Relaxed structures: Pnna GeAsSe(001) on P42/mcm AgTaF6(001)

1 cell of GeAsSe(001) on 2 of AgTaF6(001), with [100] along [100]; the film is strained by −2.8% and −2.8% in the plane and +3.0% along its normal. The learned potential PET-MAD placed the film on the substrate, for up to three pairs of terminations. DFT then relaxed up to 6 Å on each side of the interface, with the rest of the substrate held and the rest of the film rigid, and the same atoms of each slab alone.

The interface (8 Ag, 16 As, 48 F, 16 Ge, 16 Se and 8 Ta atoms), relaxed in r2SCAN+rVV10:
112
Lattice="4.9509 0 0 0 9.9017 0 0 0 56" pbc="T T F"
F 1.515 1.601 7.607
F 3.444 8.215 7.579
Ag 4.938 9.872 7.618
F 3.377 3.413 7.684
F 1.556 6.421 7.676
Ta 2.377 2.606 9.036
Ta 2.572 7.228 9.015
F 1.014 3.895 9.112
F 3.929 5.933 9.094
F 3.671 1.172 9.203
F 1.297 8.677 9.177
F 3.621 8.28 10.246
F 1.346 1.55 10.276
F 3.324 3.495 10.413
F 1.631 6.356 10.408
Ag 4.936 4.941 11.395
Ag 4.923 9.88 11.425
F 3.435 1.516 12.389
F 1.516 3.435 12.389
F 3.435 6.466 12.389
F 1.516 8.386 12.389
F 1.121 1.121 13.728
Ta 2.475 2.475 13.728
F 3.829 3.829 13.728
F 1.121 6.072 13.728
Ta 2.475 7.426 13.728
F 3.829 8.78 13.728
F 3.435 1.516 15.067
F 1.516 3.435 15.067
F 3.435 6.466 15.067
F 1.516 8.386 15.067
Ag 0 0 16.047
Ag 0 4.951 16.047
F 1.516 1.516 17.027
F 3.435 3.435 17.027
F 1.516 6.466 17.027
F 3.435 8.386 17.027
F 3.829 1.121 18.366
Ta 2.475 2.475 18.366
F 1.121 3.829 18.366
F 3.829 6.072 18.366
Ta 2.475 7.426 18.366
F 1.121 8.78 18.366
F 3.449 3.471 19.661
F 1.531 6.42 19.676
F 3.396 8.368 19.742
F 1.591 1.523 19.759
Ag 4.827 0.131 20.651
Ag 4.839 5.069 20.744
F 1.139 8.207 21.647
F 1.496 3.596 21.709
F 3.691 1.943 21.79
F 3.305 6.517 21.807
F 1.274 1.091 22.666
F 3.49 9.054 22.675
Ta 2.403 2.559 23.037
Ta 2.311 7.615 23.017
F 1.123 6.12 23.296
F 3.546 4.079 23.352
F 1.169 3.261 24.336
F 3.456 6.943 24.412
F 1.382 8.588 24.35
F 3.259 1.626 24.452
Ag 4.829 5.11 25.319
Se 3.163 3.596 26.728
Se 1.444 6.711 26.726
As 0.703 1.062 26.827
As 3.903 9.239 26.825
Ge 2.307 5.155 28.266
Ge 4.621 2.64 28.361
Ge 4.935 7.662 28.36
Ge 2.304 0.201 28.468
As 0.689 4.273 29.847
As 3.922 6.031 29.851
Se 3.205 1.725 30.014
Se 1.404 8.575 30.011
Se 0.727 1.72 32.77
Se 3.875 8.584 32.771
As 3.179 4.269 32.97
As 1.438 6.031 32.977
Ge 4.78 0.201 34.306
Ge 2.106 2.675 34.446
Ge 2.508 7.629 34.453
Ge 4.781 5.151 34.597
As 3.18 1.087 35.936
As 1.442 9.231 35.93
Se 0.739 3.632 36.129
Se 3.883 6.675 36.13
Se 3.219 3.634 38.876
Se 1.409 6.68 38.869
As 0.706 1.082 39.068
As 3.917 9.224 39.065
Ge 2.308 5.156 40.403
Ge 0.035 7.631 40.55
Ge 4.584 2.669 40.556
Ge 2.309 0.193 40.693
As 0.703 4.274 42.024
As 3.913 6.034 42.027
Se 3.207 1.714 42.228
Se 1.401 8.582 42.233
Se 0.717 1.76 44.973
Se 3.883 8.564 44.977
As 3.173 4.293 45.226
As 1.424 6.034 45.228
Ge 4.777 0.213 46.483
Ge 2.087 2.68 46.669
Ge 2.512 7.647 46.673
Ge 4.774 5.164 46.854
As 3.178 1.072 48.121
As 1.422 9.252 48.124
Se 0.733 3.627 48.364
Se 3.868 6.7 48.368

The strained slab of Pnna GeAsSe(001) alone (16 As, 16 Ge and 16 Se atoms), relaxed in r2SCAN+rVV10:
48
Lattice="4.9509 0 0 0 9.9017 0 0 0 35.84" pbc="T T F"
Se 3.224 3.623 7.061
Se 1.391 6.719 7.06
As 0.713 1.073 7.311
As 3.902 9.268 7.31
Ge 2.307 5.171 8.557
Ge 4.59 2.692 8.752
Ge 0.025 7.649 8.752
Ge 2.308 0.22 8.95
As 0.711 4.314 10.197
As 3.903 6.027 10.196
Se 3.219 1.772 10.447
Se 1.396 8.569 10.446
Se 0.736 1.729 13.189
Se 3.883 8.593 13.19
As 3.188 4.277 13.389
As 1.447 6.04 13.396
Ge 4.789 0.209 14.725
Ge 2.114 2.683 14.865
Ge 2.516 7.638 14.872
Ge 4.79 5.16 15.016
As 1.45 9.24 16.349
As 3.189 1.095 16.355
Se 0.747 3.641 16.548
Se 3.892 6.684 16.549
Se 3.227 3.643 19.295
Se 1.418 6.689 19.288
As 0.715 1.091 19.487
As 3.926 9.233 19.484
Ge 2.317 5.165 20.822
Ge 4.593 2.678 20.975
Ge 0.043 7.64 20.969
Ge 2.317 0.202 21.112
As 0.712 4.283 22.443
As 3.922 6.042 22.446
Se 3.216 1.722 22.647
Se 1.41 8.591 22.652
Se 0.726 1.768 25.392
Se 3.891 8.572 25.396
As 3.182 4.301 25.645
As 1.433 6.043 25.647
Ge 4.785 0.222 26.901
Ge 2.096 2.689 27.088
Ge 2.521 7.655 27.092
Ge 4.782 5.173 27.273
As 3.187 1.081 28.54
As 1.431 9.261 28.543
Se 0.742 3.635 28.783
Se 3.877 6.709 28.787
